Relaxed structures from a DFT study of the step O-H* + HfCl4 → O-HfCl3* + HCl on hydroxylated bixbyite In2O3(111), with 3.4 bridging OH per nm²

They can include metastable forms, forms that only their symmetry keeps from distorting, and reference structures, such as a clean host or a free molecule. Many lattices were held, and may come from another functional. Learned potentials proposed many of the starting structures, and made any amorphous part.

A slab (12 H, 48 In and 78 O atoms), relaxed in r2SCAN+rVV10 with the first 49 atoms held:
138
Lattice="14.3236 0 0 -7.1618 12.4046 0 0 0 21" pbc="T T F"
H 11.913 3.546 4.75
H 5.291 8.563 4.75
H 4.276 0.312 4.751
H 0.086 6.326 5.007
H -1.729 9.163 5.006
H 1.632 9.319 5.007
O 4.125 0.157 5.688
O 12.12 3.493 5.687
O 5.232 8.755 5.69
O -0.043 6.332 5.961
O 1.694 9.202 5.96
O -1.659 9.272 5.96
O 3.449 5.996 6.372
O -3.697 6.417 6.371
O 0.241 12.394 6.371
O 10.528 0.131 6.609
O 8.838 3.029 6.562
O 2.008 3.218 6.608
O 5.363 3.233 6.562
O 7.277 6.14 6.562
O 8.942 9.053 6.609
In -1.904 5.331 6.919
In 3.492 8.091 6.92
In -1.595 11.385 6.919
In 7.031 1.986 7.015
In 9.084 5.096 7.014
In 5.364 5.319 7.014
In 3.666 1.933 7.078
In 10.812 2.209 7.078
In -0.003 8.269 7.139
In 7 8.26 7.078
In 1.7 5.216 7.275
In -3.497 8.32 7.275
In 1.79 11.269 7.275
In 0.347 2.245 7.423
In -5.394 10.978 7.423
In 5.04 11.583 7.422
O 1.87 0.644 7.567
O 12.826 1.298 7.566
O 6.782 10.46 7.568
O 5.279 0.783 7.946
O 11.002 4.181 7.946
O -0.257 4.351 7.883
O 5.197 7.437 7.945
O 3.517 10.007 7.884
O -3.268 10.448 7.883
O -1.653 7.294 8.055
O 1.667 7.327 8.055
O -0.021 10.185 8.056
O 7.316 2.245 9.085
O 5.446 4.943 9.085
O 8.718 5.215 9.085
O 10.551 1.84 9.283
O 3.478 2.345 9.283
O 7.45 8.218 9.283
O 1.94 4.881 9.448
O -3.907 8.281 9.449
O 1.96 11.645 9.449
O 0.288 2.018 9.608
O -5.56 11.143 9.608
O 5.265 11.645 9.608
In 2.056 0.876 9.936
In 12.534 1.342 9.936
In 6.89 10.184 9.936
In 5.416 1.283 9.962
In 10.502 4.05 9.962
In 5.563 7.07 9.962
In -0.001 4.138 10.075
In 7.16 4.135 10.13
In -3.58 10.334 10.076
In 3.575 10.335 10.076
In 8.76 1.198 10.23
In 3.817 4.216 10.23
In 1.786 6.928 10.215
In 8.901 6.989 10.231
In -2.058 7.391 10.217
In 0.265 10.489 10.218
O -0.292 6.252 10.541
O 1.889 9.026 10.541
O -1.604 9.529 10.544
O -1.935 3.386 10.717
O 5.193 9.035 10.716
O -3.263 12.385 10.717
O 6.872 0.048 10.901
O 10.844 5.929 10.9
O 3.764 6.428 10.9
O 5.6 3.038 11.146
O 8.89 3.333 11.146
O 6.99 6.034 11.146
O 12.648 0.937 12.088
O 1.65 0.981 12.088
O 7.185 10.484 12.088
O 9.131 0.846 12.237
O 3.329 4.072 12.237
O 9.022 7.485 12.238
O 0.265 3.941 12.261
O -3.883 10.203 12.263
O 3.612 10.663 12.262
O 1.49 6.98 12.58
O -1.862 7.622 12.582
O 0.368 10.205 12.581
In -0.346 6.029 12.733
In 2.109 9.089 12.732
In -1.771 9.687 12.736
In -1.696 3.053 12.888
In 5.363 9.408 12.887
In -3.671 12.345 12.888
In -0.001 -0.001 12.996
In 7.328 0.003 13.104
In 3.499 6.055 13.103
In 10.655 6.345 13.103
In 10.837 0.173 13.242
In 1.893 2.932 13.242
In 8.964 2.953 13.225
In 5.236 3.162 13.226
In 7.282 6.287 13.226
In 8.753 9.298 13.245
O -2.003 5.054 13.568
O 3.783 8.143 13.567
O -1.785 11.61 13.569
O 7.054 2.119 13.679
O 8.96 5.05 13.676
O 5.468 5.235 13.678
O 3.677 1.837 13.833
O 10.892 2.266 13.832
O 6.912 8.3 13.833
O 0.028 1.944 14.189
O -5.496 11.407 14.191
O 5.462 11.457 14.189
O 2.168 4.786 14.48
O -4.103 8.13 14.481
O 1.929 11.891 14.481
H -0.112 1.955 15.142
H 5.52 11.33 15.142
H -5.418 11.522 15.144
H 2.376 4.74 15.418
H -4.244 7.974 15.42
H 1.865 12.099 15.418

A slab (12 H, 48 In and 78 O atoms), relaxed in rev-vdW-DF2 with the first 49 atoms held:
138
Lattice="14.3236 0 0 -7.1618 12.4046 0 0 0 21" pbc="T T F"
H 11.913 3.546 4.75
H 5.291 8.563 4.75
H 4.276 0.312 4.751
H 0.086 6.326 5.007
H -1.729 9.163 5.006
H 1.632 9.319 5.007
O 4.125 0.157 5.688
O 12.12 3.493 5.687
O 5.232 8.755 5.69
O -0.043 6.332 5.961
O 1.694 9.202 5.96
O -1.659 9.272 5.96
O 3.449 5.996 6.372
O -3.697 6.417 6.371
O 0.241 12.394 6.371
O 10.528 0.131 6.609
O 8.838 3.029 6.562
O 2.008 3.218 6.608
O 5.363 3.233 6.562
O 7.277 6.14 6.562
O 8.942 9.053 6.609
In -1.904 5.331 6.919
In 3.492 8.091 6.92
In -1.595 11.385 6.919
In 7.031 1.986 7.015
In 9.084 5.096 7.014
In 5.364 5.319 7.014
In 3.666 1.933 7.078
In 10.812 2.209 7.078
In -0.003 8.269 7.139
In 7 8.26 7.078
In 1.7 5.216 7.275
In -3.497 8.32 7.275
In 1.79 11.269 7.275
In 0.347 2.245 7.423
In -5.394 10.978 7.423
In 5.04 11.583 7.422
O 1.87 0.644 7.567
O 12.826 1.298 7.566
O 6.782 10.46 7.568
O 5.279 0.783 7.946
O 11.002 4.181 7.946
O -0.257 4.351 7.883
O 5.197 7.437 7.945
O 3.517 10.007 7.884
O -3.268 10.448 7.883
O -1.653 7.294 8.055
O 1.667 7.327 8.055
O -0.021 10.185 8.056
O 7.318 2.241 9.109
O 5.441 4.942 9.108
O 8.72 5.217 9.108
O 10.549 1.845 9.31
O 3.483 2.343 9.31
O 7.445 8.213 9.31
O 1.942 4.881 9.472
O -3.909 8.279 9.472
O 1.96 11.646 9.473
O 0.284 2.017 9.631
O -5.56 11.147 9.632
O 5.269 11.642 9.632
In 2.054 0.879 9.983
In 5.418 1.281 9.984
In 12.532 1.339 9.984
In 10.502 4.052 9.984
In 5.556 7.067 9.983
In 6.893 10.183 9.984
In 0.001 4.139 10.115
In -3.581 10.332 10.113
In 3.574 10.337 10.116
In 7.16 4.134 10.168
In 1.791 6.934 10.242
In -2.055 7.383 10.241
In 0.257 10.49 10.243
In 8.763 1.197 10.289
In 3.815 4.214 10.289
In 8.9 6.991 10.289
O -0.286 6.255 10.594
O 1.884 9.031 10.595
O -1.605 9.521 10.594
O -1.936 3.39 10.77
O 5.19 9.031 10.77
O -3.26 12.384 10.769
O 6.873 0.05 10.96
O 10.839 5.928 10.958
O 3.764 6.423 10.96
O 5.601 3.034 11.205
O 8.893 3.334 11.205
O 6.985 6.035 11.205
O 12.638 0.938 12.158
O 1.652 0.989 12.157
O 7.189 10.477 12.158
O 9.132 0.849 12.317
O 0.265 3.938 12.325
O 3.329 4.068 12.317
O 9.017 7.485 12.317
O -3.887 10.203 12.324
O 3.615 10.666 12.326
O 1.5 6.982 12.649
O -1.868 7.611 12.647
O 0.361 10.213 12.648
In -0.337 6.032 12.815
In 2.102 9.098 12.816
In -1.773 9.676 12.815
In -1.704 3.053 12.964
In 5.365 9.404 12.964
In -3.668 12.35 12.963
In 14.322 0 13.08
In 3.496 6.058 13.194
In 10.657 6.345 13.192
In 0.164 12.403 13.194
In 8.964 2.958 13.304
In 5.238 3.158 13.304
In 7.275 6.286 13.304
In 10.833 0.167 13.352
In 1.887 2.937 13.351
In 8.759 9.3 13.351
O -1.995 5.055 13.68
O 3.777 8.151 13.68
O -1.79 11.6 13.68
O 7.054 2.115 13.793
O 8.96 5.052 13.791
O 5.464 5.234 13.792
O 3.674 1.835 13.957
O 10.892 2.265 13.957
O 6.912 8.303 13.957
O 0.02 1.944 14.293
O -5.49 11.413 14.293
O 5.465 11.45 14.293
O 2.143 4.802 14.594
O -4.076 8.145 14.592
O 1.927 11.858 14.593
H -0.123 1.953 15.257
H 5.529 11.321 15.256
H -5.41 11.533 15.256
H 2.419 4.72 15.523
H -4.282 7.948 15.522
H 1.86 12.137 15.523

A slab (12 H, 48 In and 78 O atoms), relaxed in PBEsol with the first 49 atoms held:
138
Lattice="14.3236 0 0 -7.1618 12.4046 0 0 0 21" pbc="T T F"
H 11.913 3.546 4.75
H 5.291 8.563 4.75
H 4.276 0.312 4.751
H 0.086 6.326 5.007
H -1.729 9.163 5.006
H 1.632 9.319 5.007
O 4.125 0.157 5.688
O 12.12 3.493 5.687
O 5.232 8.755 5.69
O -0.043 6.332 5.961
O 1.694 9.202 5.96
O -1.659 9.272 5.96
O 3.449 5.996 6.372
O -3.697 6.417 6.371
O 0.241 12.394 6.371
O 10.528 0.131 6.609
O 8.838 3.029 6.562
O 2.008 3.218 6.608
O 5.363 3.233 6.562
O 7.277 6.14 6.562
O 8.942 9.053 6.609
In -1.904 5.331 6.919
In 3.492 8.091 6.92
In -1.595 11.385 6.919
In 7.031 1.986 7.015
In 9.084 5.096 7.014
In 5.364 5.319 7.014
In 3.666 1.933 7.078
In 10.812 2.209 7.078
In -0.003 8.269 7.139
In 7 8.26 7.078
In 1.7 5.216 7.275
In -3.497 8.32 7.275
In 1.79 11.269 7.275
In 0.347 2.245 7.423
In -5.394 10.978 7.423
In 5.04 11.583 7.422
O 1.87 0.644 7.567
O 12.826 1.298 7.566
O 6.782 10.46 7.568
O 5.279 0.783 7.946
O 11.002 4.181 7.946
O -0.257 4.351 7.883
O 5.197 7.437 7.945
O 3.517 10.007 7.884
O -3.268 10.448 7.883
O -1.653 7.294 8.055
O 1.667 7.327 8.055
O -0.021 10.185 8.056
O 7.313 2.241 9.092
O 5.444 4.948 9.092
O 8.723 5.213 9.092
O 10.551 1.848 9.289
O 3.484 2.341 9.289
O 7.444 8.213 9.289
O 1.939 4.882 9.455
O -3.907 8.282 9.456
O 1.961 11.644 9.456
O 0.286 2.018 9.609
O -5.559 11.145 9.609
O 5.267 11.644 9.609
In 2.057 0.877 9.942
In 12.532 1.343 9.941
In 6.891 10.182 9.941
In 5.419 1.282 9.967
In 10.502 4.052 9.967
In 5.56 7.067 9.966
In 0 4.136 10.084
In 7.16 4.134 10.133
In -3.581 10.335 10.084
In 3.576 10.337 10.084
In 8.761 1.201 10.244
In 3.818 4.214 10.245
In 1.789 6.927 10.225
In 8.9 6.988 10.245
In -2.06 7.39 10.226
In 0.266 10.491 10.226
O -0.291 6.252 10.551
O 1.89 9.027 10.552
O -1.605 9.528 10.552
O -1.933 3.386 10.726
O 5.192 9.037 10.725
O -3.265 12.384 10.726
O 6.878 0.05 10.916
O 10.837 5.932 10.916
O 3.763 6.419 10.916
O 5.599 3.04 11.154
O 8.889 3.33 11.153
O 6.992 6.033 11.153
O 12.64 0.942 12.101
O 1.656 0.985 12.102
O 7.184 10.475 12.102
O 9.127 0.859 12.26
O 0.263 3.942 12.279
O 3.34 4.068 12.261
O 9.013 7.476 12.261
O -3.883 10.204 12.279
O 3.612 10.661 12.279
O 1.493 6.975 12.596
O -1.87 7.621 12.596
O 0.37 10.21 12.596
In -0.35 6.03 12.741
In 2.109 9.087 12.742
In -1.769 9.689 12.742
In -1.699 3.053 12.901
In 5.363 9.405 12.899
In -3.669 12.347 12.901
In 14.322 -0.001 13.001
In 7.329 0.005 13.128
In 3.501 6.053 13.128
In 10.652 6.345 13.129
In 8.962 2.955 13.239
In 5.239 3.163 13.24
In 7.28 6.284 13.239
In 10.832 0.174 13.269
In 1.895 2.934 13.271
In 8.752 9.294 13.27
O -2 5.058 13.596
O 3.777 8.143 13.596
O -1.784 11.605 13.597
O 7.054 2.121 13.715
O 8.958 5.048 13.715
O 5.47 5.233 13.716
O 3.678 1.835 13.867
O 10.892 2.268 13.866
O 6.909 8.298 13.866
O 0.028 1.942 14.198
O -5.497 11.406 14.198
O 5.461 11.458 14.197
O 2.173 4.787 14.507
O -4.104 8.128 14.506
O 1.926 11.893 14.506
H -0.112 1.95 15.161
H 5.523 11.332 15.16
H -5.421 11.523 15.161
H 2.45 4.705 15.436
H -4.311 7.93 15.436
H 1.858 12.176 15.434

A slab (3 Cl, 11 H, 1 Hf, 48 In and 78 O atoms), relaxed in r2SCAN+rVV10 with the first 49 atoms held:
141
Lattice="14.3236 0 0 -7.1618 12.4046 0 0 0 22" pbc="T T F"
H 4.276 0.312 4.751
H 11.913 3.546 4.75
H 5.291 8.563 4.75
H 0.086 6.326 5.007
H -1.729 9.163 5.006
H 1.632 9.319 5.007
O 4.125 0.157 5.688
O 12.12 3.493 5.687
O 5.232 8.755 5.69
O -0.043 6.332 5.961
O 1.694 9.202 5.96
O -1.659 9.272 5.96
O 3.449 5.996 6.372
O -3.697 6.417 6.371
O 0.241 12.394 6.371
O 10.528 0.131 6.609
O 8.838 3.029 6.562
O 2.008 3.218 6.608
O 5.363 3.233 6.562
O 7.277 6.14 6.562
O 8.942 9.053 6.609
In -1.904 5.331 6.919
In 3.492 8.091 6.92
In -1.595 11.385 6.919
In 7.031 1.986 7.015
In 9.084 5.096 7.015
In 5.364 5.319 7.014
In 3.666 1.933 7.078
In 10.812 2.209 7.078
In -0.003 8.269 7.139
In 7 8.26 7.078
In 1.7 5.216 7.275
In -3.497 8.32 7.275
In 1.79 11.269 7.275
In 0.347 2.245 7.423
In -5.394 10.978 7.423
In 5.04 11.583 7.422
O 1.87 0.644 7.567
O 12.826 1.298 7.566
O 6.782 10.46 7.568
O 5.279 0.783 7.946
O 11.002 4.181 7.946
O -0.257 4.351 7.883
O 5.197 7.437 7.945
O 3.517 10.007 7.884
O -3.268 10.448 7.883
O -1.653 7.294 8.055
O 1.667 7.327 8.055
O -0.021 10.185 8.056
O 7.324 2.23 9.093
O 5.446 4.937 9.083
O 8.725 5.191 9.097
O 10.542 1.827 9.311
O 3.474 2.356 9.277
O 7.453 8.204 9.279
O 1.942 4.887 9.441
O -3.9 8.276 9.45
O 1.959 11.651 9.471
O 0.297 2.025 9.597
O -5.554 11.143 9.594
O 5.262 11.649 9.603
In 2.057 0.873 9.93
In 5.385 1.313 9.942
In 12.553 1.351 9.913
In 6.894 10.176 9.925
In 10.499 4.031 9.97
In 5.565 7.068 9.963
In 0.005 4.146 10.07
In 7.158 4.123 10.129
In -3.577 10.335 10.077
In 3.579 10.336 10.079
In 3.811 4.229 10.234
In 1.783 6.934 10.216
In 8.907 6.981 10.237
In -2.06 7.385 10.222
In 0.264 10.479 10.201
In 8.761 1.183 10.292
O -0.288 6.258 10.535
O 1.872 9.043 10.554
O -1.587 9.535 10.555
O -1.924 3.386 10.701
O 5.181 9.038 10.706
O -3.261 12.392 10.722
O 6.848 0.052 10.847
O 10.84 5.911 10.902
O 3.759 6.431 10.891
O 6.995 6.021 11.144
O 5.596 3.039 11.156
O 8.881 3.255 11.157
O 7.213 10.454 12.036
O 12.684 0.938 12.058
O 1.639 0.995 12.064
O 0.274 3.962 12.247
O 3.302 4.083 12.236
O 9.033 7.477 12.241
O -3.878 10.184 12.235
O 3.608 10.687 12.28
O 9.033 0.727 12.412
O 1.486 7.004 12.568
O -1.856 7.618 12.559
In -0.334 6.041 12.738
In 2.1 9.099 12.734
O 0.37 10.267 12.685
In -1.794 9.67 12.752
In -1.663 3.084 12.879
In 5.388 9.411 12.886
In -3.739 12.338 12.9
In 7.096 0.082 12.975
In -7.135 12.368 12.977
In 10.942 0.226 13.14
In 3.489 6.07 13.11
In 10.657 6.345 13.115
In 8.921 2.976 13.249
In 5.177 3.196 13.232
In 7.272 6.292 13.231
In 1.869 2.936 13.265
In 8.758 9.295 13.254
O 3.787 8.154 13.521
O -1.991 5.077 13.567
O -1.858 11.603 13.574
O 6.998 2.135 13.672
O 10.873 2.329 13.683
O 8.941 5.052 13.673
O 5.453 5.25 13.667
O 3.656 1.841 13.817
O 6.92 8.288 13.81
O -5.455 11.403 14.127
O 0.001 1.939 14.154
O 5.642 11.324 14.184
O 2.15 4.809 14.459
O -4.06 8.148 14.454
H -0.192 1.908 15.105
H -5.581 11.445 15.093
O 3.373 12.218 15.24
H 2.244 4.822 15.417
H -4.146 8.059 15.409
H 10.214 0.627 15.648
Hf 5.19 11.474 16.064
Cl 7.42 10.891 16.835
Cl 12.58 1.276 16.979
Cl 4.079 9.614 16.957

A slab (3 Cl, 11 H, 1 Hf, 48 In and 78 O atoms), relaxed in rev-vdW-DF2 with the first 49 atoms held:
141
Lattice="14.3236 0 0 -7.1618 12.4046 0 0 0 22" pbc="T T F"
H 4.276 0.312 4.751
H 11.913 3.546 4.75
H 5.291 8.563 4.75
H 0.086 6.326 5.007
H -1.729 9.163 5.006
H 1.632 9.319 5.007
O 4.125 0.157 5.688
O 12.12 3.493 5.687
O 5.232 8.755 5.69
O -0.043 6.332 5.961
O 1.694 9.202 5.96
O -1.659 9.272 5.96
O 3.449 5.996 6.372
O -3.697 6.417 6.371
O 0.241 12.394 6.371
O 10.528 0.131 6.609
O 8.838 3.029 6.562
O 2.008 3.218 6.608
O 5.363 3.233 6.562
O 7.277 6.14 6.562
O 8.942 9.053 6.609
In -1.904 5.331 6.919
In 3.492 8.091 6.92
In -1.595 11.385 6.919
In 7.031 1.986 7.015
In 9.084 5.096 7.015
In 5.364 5.319 7.014
In 3.666 1.933 7.078
In 10.812 2.209 7.078
In -0.003 8.269 7.139
In 7 8.26 7.078
In 1.7 5.216 7.275
In -3.497 8.32 7.275
In 1.79 11.269 7.275
In 0.347 2.245 7.423
In -5.394 10.978 7.423
In 5.04 11.583 7.422
O 1.87 0.644 7.567
O 12.826 1.298 7.566
O 6.782 10.46 7.568
O 5.279 0.783 7.946
O 11.002 4.181 7.946
O -0.257 4.351 7.883
O 5.197 7.437 7.945
O 3.517 10.007 7.884
O -3.268 10.448 7.883
O -1.653 7.294 8.055
O 1.667 7.327 8.055
O -0.021 10.185 8.056
O 7.321 2.228 9.118
O 5.439 4.939 9.11
O 8.725 5.199 9.121
O 10.539 1.835 9.336
O 3.477 2.357 9.304
O 7.448 8.202 9.309
O 1.941 4.887 9.466
O -3.902 8.277 9.477
O 1.958 11.655 9.494
O 0.29 2.022 9.621
O -5.553 11.15 9.618
O 5.265 11.645 9.626
In 2.054 0.88 9.983
In 5.389 1.312 9.967
In 12.545 1.345 9.962
In 10.499 4.042 9.993
In 5.559 7.065 9.988
In 6.899 10.178 9.974
In 0.003 4.145 10.106
In -3.578 10.337 10.117
In 3.577 10.338 10.117
In 7.156 4.126 10.169
In 1.787 6.941 10.242
In 0.254 10.483 10.218
In 8.763 1.189 10.35
In 3.804 4.227 10.299
In 8.903 6.987 10.304
In -2.058 7.381 10.251
O -0.284 6.261 10.587
O 1.862 9.051 10.61
O -1.587 9.533 10.612
O -1.929 3.391 10.753
O 5.177 9.035 10.759
O -3.257 12.394 10.776
O 6.851 0.054 10.913
O 10.835 5.914 10.963
O 3.759 6.429 10.952
O 5.593 3.036 11.219
O 8.884 3.264 11.219
O 6.991 6.024 11.208
O 12.674 0.937 12.126
O 1.64 1.005 12.136
O 7.215 10.452 12.105
O 0.273 3.959 12.306
O 3.302 4.084 12.323
O 9.03 7.478 12.327
O -3.883 10.191 12.299
O 3.613 10.688 12.343
O 9.041 0.738 12.485
O 1.495 7.008 12.629
O -1.861 7.612 12.621
In -0.326 6.044 12.818
In 2.093 9.109 12.815
In -1.797 9.667 12.838
O 0.362 10.273 12.782
In -1.668 3.085 12.95
In 5.391 9.411 12.96
In -3.738 12.346 12.982
In 7.099 0.078 13.063
In -7.138 12.37 13.064
In 3.48 6.078 13.202
In -3.661 6.349 13.209
In 10.941 0.217 13.255
In 8.928 2.981 13.332
In 5.18 3.192 13.319
In 7.266 6.291 13.317
In 1.86 2.944 13.376
In 8.764 9.3 13.361
O 3.781 8.166 13.642
O -1.981 5.078 13.682
O -1.864 11.604 13.691
O 7.002 2.132 13.786
O 10.881 2.325 13.814
O 8.944 5.057 13.792
O 5.446 5.252 13.785
O 3.649 1.844 13.949
O 6.919 8.293 13.936
O -5.457 11.406 14.23
O -0.011 1.942 14.255
O 5.641 11.322 14.294
O 2.101 4.836 14.564
O -4.024 8.172 14.559
H -0.214 1.91 15.217
H -5.594 11.444 15.208
O 3.36 12.187 15.367
H 2.251 4.818 15.526
H -4.147 8.06 15.519
H 10.17 0.589 15.788
Hf 5.202 11.466 16.193
Cl 7.453 10.902 16.948
Cl 12.588 1.274 17.106
Cl 4.113 9.612 17.142

A slab (3 Cl, 11 H, 1 Hf, 48 In and 78 O atoms), relaxed in PBEsol with the first 49 atoms held:
141
Lattice="14.3236 0 0 -7.1618 12.4046 0 0 0 22" pbc="T T F"
H 4.276 0.312 4.751
H 11.913 3.546 4.75
H 5.291 8.563 4.75
H 0.086 6.326 5.007
H -1.729 9.163 5.006
H 1.632 9.319 5.007
O 4.125 0.157 5.688
O 12.12 3.493 5.687
O 5.232 8.755 5.69
O -0.043 6.332 5.961
O 1.694 9.202 5.96
O -1.659 9.272 5.96
O 3.449 5.996 6.372
O -3.697 6.417 6.371
O 0.241 12.394 6.371
O 10.528 0.131 6.609
O 8.838 3.029 6.562
O 2.008 3.218 6.608
O 5.363 3.233 6.562
O 7.277 6.14 6.562
O 8.942 9.053 6.609
In -1.904 5.331 6.919
In 3.492 8.091 6.92
In -1.595 11.385 6.919
In 7.031 1.986 7.015
In 9.084 5.096 7.015
In 5.364 5.319 7.014
In 3.666 1.933 7.078
In 10.812 2.209 7.078
In -0.003 8.269 7.139
In 7 8.26 7.078
In 1.7 5.216 7.275
In -3.497 8.32 7.275
In 1.79 11.269 7.275
In 0.347 2.245 7.423
In -5.394 10.978 7.423
In 5.04 11.583 7.422
O 1.87 0.644 7.567
O 12.826 1.298 7.566
O 6.782 10.46 7.568
O 5.279 0.783 7.946
O 11.002 4.181 7.946
O -0.257 4.351 7.883
O 5.197 7.437 7.945
O 3.517 10.007 7.884
O -3.268 10.448 7.883
O -1.653 7.294 8.055
O 1.667 7.327 8.055
O -0.021 10.185 8.056
O 7.32 2.224 9.1
O 5.44 4.943 9.09
O 8.728 5.187 9.102
O 10.542 1.832 9.318
O 3.475 2.352 9.281
O 7.445 8.201 9.285
O 1.939 4.889 9.447
O -3.899 8.277 9.456
O 1.961 11.649 9.482
O 0.294 2.024 9.6
O -5.552 11.144 9.596
O 5.262 11.647 9.605
In 2.058 0.873 9.94
In 5.386 1.313 9.946
In 12.55 1.349 9.925
In 6.893 10.175 9.932
In 10.499 4.03 9.973
In 5.56 7.068 9.968
In 0.005 4.143 10.078
In 7.155 4.121 10.128
In -3.577 10.337 10.083
In 3.581 10.341 10.096
In 3.808 4.227 10.247
In 1.784 6.932 10.224
In 8.905 6.978 10.246
In -2.063 7.385 10.228
In 0.266 10.48 10.207
In 8.761 1.185 10.312
O -0.288 6.258 10.542
O 1.876 9.045 10.566
O -1.586 9.536 10.562
O -1.923 3.383 10.715
O 5.178 9.04 10.723
O -3.26 12.391 10.732
O 6.856 0.057 10.861
O 10.834 5.912 10.911
O 3.758 6.425 10.906
O 6.996 6.02 11.146
O 5.59 3.043 11.159
O 8.879 3.252 11.161
O 7.21 10.449 12.048
O 12.68 0.935 12.081
O 1.647 0.997 12.082
O -3.872 10.188 12.247
O 0.275 3.966 12.262
O 3.31 4.082 12.258
O 9.026 7.468 12.256
O 3.615 10.689 12.315
O 9.035 0.737 12.446
O 1.49 7.001 12.578
O -1.861 7.619 12.563
In -0.338 6.043 12.741
In 2.1 9.096 12.741
O 0.371 10.271 12.696
In -1.789 9.674 12.755
In -1.658 3.085 12.898
In 5.393 9.415 12.912
In -3.736 12.34 12.918
In 7.089 0.087 12.99
In -7.128 12.364 12.998
In 3.491 6.071 13.13
In 10.656 6.343 13.131
In 10.948 0.23 13.177
In 5.177 3.198 13.241
In 7.273 6.291 13.238
In 1.871 2.939 13.299
In 8.917 2.978 13.256
In 8.763 9.292 13.27
O -1.986 5.083 13.594
O 3.78 8.16 13.56
O -1.856 11.598 13.606
O 6.994 2.138 13.695
O 10.872 2.342 13.72
O 8.939 5.051 13.703
O 5.455 5.251 13.697
O 6.924 8.285 13.841
O 3.658 1.842 13.853
O -5.455 11.388 14.139
O 0 1.947 14.161
O 5.672 11.306 14.232
O 2.153 4.816 14.478
O -4.054 8.141 14.463
H -0.217 1.91 15.124
H -5.623 11.424 15.118
O 3.484 12.371 15.32
H 2.302 4.8 15.44
H -4.176 8.026 15.422
H 10.445 0.871 15.631
Hf 5.283 11.59 16.115
Cl 7.538 11.059 16.86
Cl 12.748 1.418 16.953
Cl 4.19 9.842 17.208
